Relaxed structures: Pnma Bi2S3(100) on I41/amd Mg2NF(101)

1 cell of Bi2S3(100) on 2 of Mg2NF(101), with [010] along [010]; the film is strained by +4.3% and −2.6% in the plane and −0.4% along its normal. The learned potential PET-MAD placed the film on the substrate, for up to three pairs of terminations. DFT then relaxed up to 6 Å on each side of the interface, with the rest of the substrate held and the rest of the film rigid, and the same atoms of each slab alone.

The interface (16 Bi, 20 F, 40 Mg, 20 N and 24 S atoms), relaxed in r2SCAN+rVV10:
120
Lattice="4.1561 0 0 0 10.8168 0 0 0 56" pbc="T T F"
F 2.073 0.215 7.007
F 4.151 5.623 7.007
Mg 2.073 5.397 7.288
Mg 4.151 10.806 7.288
Mg 4.152 3.295 8.144
N 2.074 3.573 8.064
Mg 2.074 8.703 8.144
N 4.152 8.981 8.064
Mg 2.075 1.613 8.691
Mg 4.153 7.022 8.691
N 4.153 1.265 8.911
N 2.075 6.674 8.911
Mg 2.076 4.71 9.838
Mg 4.154 10.118 9.838
F 4.154 4.349 9.983
F 2.076 9.758 9.983
F 2.077 2.095 10.877
F 4.155 7.503 10.877
Mg 4.155 1.783 11
Mg 2.077 7.192 11
N 2.077 5.231 11.858
N 4.155 10.64 11.858
Mg 4.155 4.892 11.999
Mg 2.077 10.301 11.999
Mg 2.078 3.263 12.663
Mg 0 8.671 12.663
N 0 2.923 12.804
N 2.078 8.331 12.804
Mg 0 0.958 13.622
Mg 2.078 6.367 13.622
F 2.078 0.618 13.764
F 0 6.026 13.764
F 2.078 3.721 14.723
F 0 9.13 14.723
Mg 0 3.381 14.865
Mg 2.078 8.789 14.865
N 0 1.416 15.682
N 2.078 6.824 15.682
Mg 2.078 1.076 15.824
Mg 0 6.484 15.824
Mg 2.078 4.86 16.5
Mg 0 10.268 16.5
N 0 4.52 16.642
N 2.078 9.928 16.642
Mg 0 2.555 17.459
Mg 2.078 7.963 17.459
F 2.078 2.215 17.601
F 0 7.623 17.601
F 2.078 5.318 18.56
F 0 10.726 18.56
Mg 0 4.978 18.702
Mg 2.078 10.386 18.702
N 0 3.013 19.519
N 2.078 8.421 19.519
Mg 2.078 2.673 19.661
Mg 0 8.081 19.661
Mg 0 1.044 20.349
Mg 2.078 6.453 20.32
N 2.078 0.692 20.489
N 0 6.123 20.463
Mg 0 4.168 21.304
F 2.078 3.878 21.412
Mg 2.078 9.53 21.359
F 0 9.151 21.505
F 2.079 7.066 22.347
F 0.001 1.545 22.368
Mg 2.079 1.194 22.524
Mg 0.001 6.686 22.475
N 0.001 4.683 23.347
Mg 2.079 4.295 23.515
N 2.079 10.077 23.467
Mg 0.001 9.765 23.715
N 2.079 2.383 24.234
Mg 0.001 2.65 24.232
Mg 2.079 8.072 24.224
N 0.001 7.756 24.325
Mg 0.001 5.868 24.998
Mg 2.079 0.587 25.147
F 0.001 0.376 25.264
F 2.079 5.697 25.29
S 4.152 3.596 26.873
S 2.075 0.529 27.821
Bi 2.078 5.023 27.843
Bi 4.15 1.698 29.035
S 4.125 6.875 28.976
Bi 2.078 8.863 29.666
S 2.091 3.866 30.163
S 4.141 10.278 30.741
Bi 3.962 5.662 31.331
S 2.043 7.478 31.917
S 0.235 2.142 32.75
Bi 2.312 0.423 33.346
S 2.313 4.82 33.815
S 0.238 9.505 34.599
Bi 0.232 3.608 35.034
Bi 2.312 7.359 35.295
S 2.315 1.478 35.723
S 0.236 6.148 36.513
Bi 0.238 10.558 36.979
S 2.313 8.844 37.57
S 0.234 3.414 38.418
Bi 2.312 5.135 39.013
S 2.312 0.737 39.48
S 0.233 6.865 40.271
Bi 0.236 1.952 40.702
Bi 2.313 9.016 40.964
S 2.311 4.089 41.394
S 0.233 10.232 42.18
Bi 0.231 5.82 42.649
S 2.311 7.539 43.243
S 0.252 2.102 44.085
Bi 2.331 0.373 44.71
S 2.327 4.814 45.144
S 0.251 9.456 45.916
Bi 0.247 3.568 46.329
Bi 2.327 7.187 46.815
S 2.33 1.486 47.066
S 0.248 6.028 48.007
Bi 0.253 10.433 48.26
S 2.329 8.867 49.004

The strained slab of Pnma Bi2S3(100) alone (16 Bi and 24 S atoms), relaxed in r2SCAN+rVV10:
40
Lattice="4.1561 0 0 0 10.8168 0 0 0 35.84" pbc="T T F"
S 0.303 3.488 6.928
Bi 2.384 5.053 7.676
S 2.381 0.647 7.935
S 0.299 6.931 8.858
Bi 0.302 1.825 9.12
Bi 2.381 9.015 9.608
S 2.381 4.086 10.026
S 0.301 10.265 10.78
Bi 0.285 5.831 11.225
S 2.377 7.566 11.857
S 0.325 2.189 12.67
Bi 2.402 0.47 13.266
S 2.404 4.867 13.735
S 0.328 9.552 14.519
Bi 0.323 3.655 14.954
Bi 2.402 7.406 15.215
S 2.405 1.525 15.643
S 0.326 6.195 16.432
Bi 0.328 10.606 16.898
S 2.404 8.891 17.49
S 0.324 3.462 18.338
Bi 2.403 5.182 18.933
S 2.402 0.784 19.399
S 0.323 6.912 20.19
Bi 0.326 2 20.622
Bi 2.403 9.063 20.884
S 2.401 4.136 21.313
S 0.323 10.28 22.1
Bi 0.321 5.867 22.569
S 2.401 7.586 23.163
S 0.342 2.149 24.004
Bi 2.421 0.42 24.63
S 2.417 4.861 25.063
S 0.341 9.503 25.836
Bi 0.337 3.615 26.249
Bi 2.418 7.234 26.735
S 2.42 1.533 26.986
S 0.338 6.075 27.927
Bi 0.343 10.48 28.18
S 2.42 8.914 28.924
